Relaxed surfaces of NiO2Be (P3m1)

Miller indices refer to the conventional cell with roughly a = 2.8 Å, c = 4.7 Å. A slab's termination, or an adsorbate's site, needn't be the most stable one. Unless it was free, the lattice is the bulk crystal's, which may come from another functional.

A (01-12) slab (12 Be, 12 Ni and 24 O atoms), relaxed in r2SCAN+U with the first 20 atoms held:
48
Lattice="2.8524 0 0 0 13.7064 0 0 0 23.8066" pbc="T T F"
Ni 1.426 1.857 9.969
Ni 1.426 8.71 9.969
Be 1.426 5.998 10.414
Be 1.426 12.851 10.414
O 0 0.183 10.522
O 0 7.036 10.522
O 1.426 4.932 11.522
O 1.426 11.786 11.522
Ni 0 3.638 11.681
Ni 0 10.491 11.681
Be 0 0.925 12.126
Be 0 7.778 12.126
O 1.426 1.963 12.234
O 1.426 8.817 12.234
O 0 6.713 13.234
O 0 13.566 13.234
Ni 1.426 5.418 13.393
Ni 1.426 12.272 13.393
Be 1.426 2.706 13.838
Be 1.426 9.559 13.838
O 0 3.421 7.309
O 0 10.273 7.309
Be 1.426 2.705 7.368
Be 1.426 9.558 7.369
O 1.426 1.247 7.986
O 1.426 8.099 7.986
Ni 0 6.833 8.306
Ni 0 13.687 8.305
Be 0 4.259 8.674
Be 0 11.112 8.674
O 1.426 5.348 8.87
O 1.426 12.201 8.87
O 0 3.156 9.824
O 0 10.009 9.824
O 0 3.655 13.928
O 0 10.508 13.928
Ni 0 0.314 15.114
O 1.426 1.656 15.082
Ni 0 7.168 15.114
O 1.426 8.509 15.081
O 1.426 5.572 15.434
O 1.426 12.425 15.433
Be 0 4.703 15.611
Be 0 11.556 15.61
Ni 1.426 2.631 16.682
Ni 1.426 9.483 16.681
O 0 10.619 16.85
O 0 3.768 16.851

A (11-20) slab (16 Be, 16 Ni and 32 O atoms), relaxed in r2SCAN+U:
64
Lattice="4.9405 0 0 0 9.4991 0 0 0 23.9633" pbc="T T F"
O 3.995 1.159 6.575
O 3.995 5.908 6.575
Ni 2.407 0.113 6.736
Ni 2.407 4.862 6.736
Be 4.324 2.573 7.018
O 0.75 3.377 6.995
Be 4.323 7.322 7.018
O 0.75 8.126 6.995
Be 1.813 2.604 7.824
Be 1.813 7.354 7.824
O 3.203 3.397 7.865
O 3.203 8.147 7.865
Ni 4.851 0.145 8.101
Ni 4.851 4.895 8.101
O 1.62 1.122 8.18
O 1.619 5.872 8.18
Ni 2.421 0.099 9.686
O 4.112 1.111 9.675
Ni 2.421 4.849 9.686
O 4.112 5.861 9.675
O 0.735 3.357 9.998
O 0.735 8.107 9.998
Be 4.291 2.577 10.073
Be 4.291 7.327 10.073
Be 1.812 2.583 10.876
O 3.203 3.363 10.947
Be 1.812 7.332 10.877
O 3.203 8.112 10.947
Ni 4.903 0.101 11.226
O 1.657 1.104 11.228
Ni 4.903 4.851 11.226
O 1.657 5.853 11.228
Ni 2.433 0.101 12.738
O 4.127 1.104 12.736
Ni 2.433 4.851 12.738
O 4.127 5.853 12.736
O 0.733 3.363 13.016
O 0.733 8.112 13.016
Be 4.282 2.583 13.087
Be 4.282 7.332 13.087
Be 1.821 2.577 13.89
Be 1.821 7.327 13.89
O 3.205 3.357 13.965
O 3.205 8.107 13.965
Ni 4.891 0.099 14.277
O 1.642 1.111 14.288
Ni 4.891 4.849 14.277
O 1.642 5.861 14.288
O 4.09 1.122 15.783
O 4.09 5.872 15.783
Ni 2.38 0.145 15.862
Ni 2.38 4.895 15.862
Be 4.283 2.604 16.14
O 0.733 3.397 16.099
Be 4.283 7.354 16.14
O 0.732 8.147 16.099
Be 1.853 2.573 16.946
Be 1.853 7.322 16.946
O 3.221 3.377 16.968
O 3.22 8.126 16.968
Ni 4.877 0.113 17.228
Ni 4.877 4.862 17.228
O 1.525 1.159 17.389
O 1.525 5.908 17.389

A (01-11) slab (10 Be, 10 Ni and 20 O atoms), relaxed in r2SCAN+U with the first 12 atoms held:
40
Lattice="2.8524 0 0 0 10.7071 0 0 0 23.4553" pbc="T T F"
O 1.426 3.655 9.891
O 0 9.008 9.891
Be 1.426 0.804 11.373
Be 0 6.158 11.373
O 0 1.753 11.808
Ni 1.426 3.517 11.819
O 1.426 7.107 11.808
Ni 0 8.87 11.819
O 0 4.794 12.082
O 1.426 10.148 12.082
Be 0 1.944 13.565
Be 1.426 7.298 13.565
Ni 1.426 1.209 7.381
Be 0 4.006 7.445
Ni 0 6.563 7.381
Be 1.426 9.359 7.445
O 0 2.505 7.517
O 1.426 4.855 7.542
O 1.426 7.859 7.517
O 0 10.208 7.542
Be 1.426 5.078 9.326
Be 0 10.431 9.326
O 1.426 0.629 9.633
Ni 0 2.363 9.65
O 0 5.982 9.633
Ni 1.426 7.717 9.65
O 1.426 2.881 13.757
O 0 8.234 13.757
Ni 0 4.597 14.093
Ni 1.426 9.95 14.093
O 0 0.585 14.35
O 1.426 5.939 14.35
O 0 4.221 16.178
O 1.426 9.574 16.178
Ni 0 0.759 16.274
Be 1.426 3.413 16.324
Ni 1.426 6.113 16.274
Be 0 8.767 16.324
O 1.426 1.921 16.698
O 0 7.275 16.698
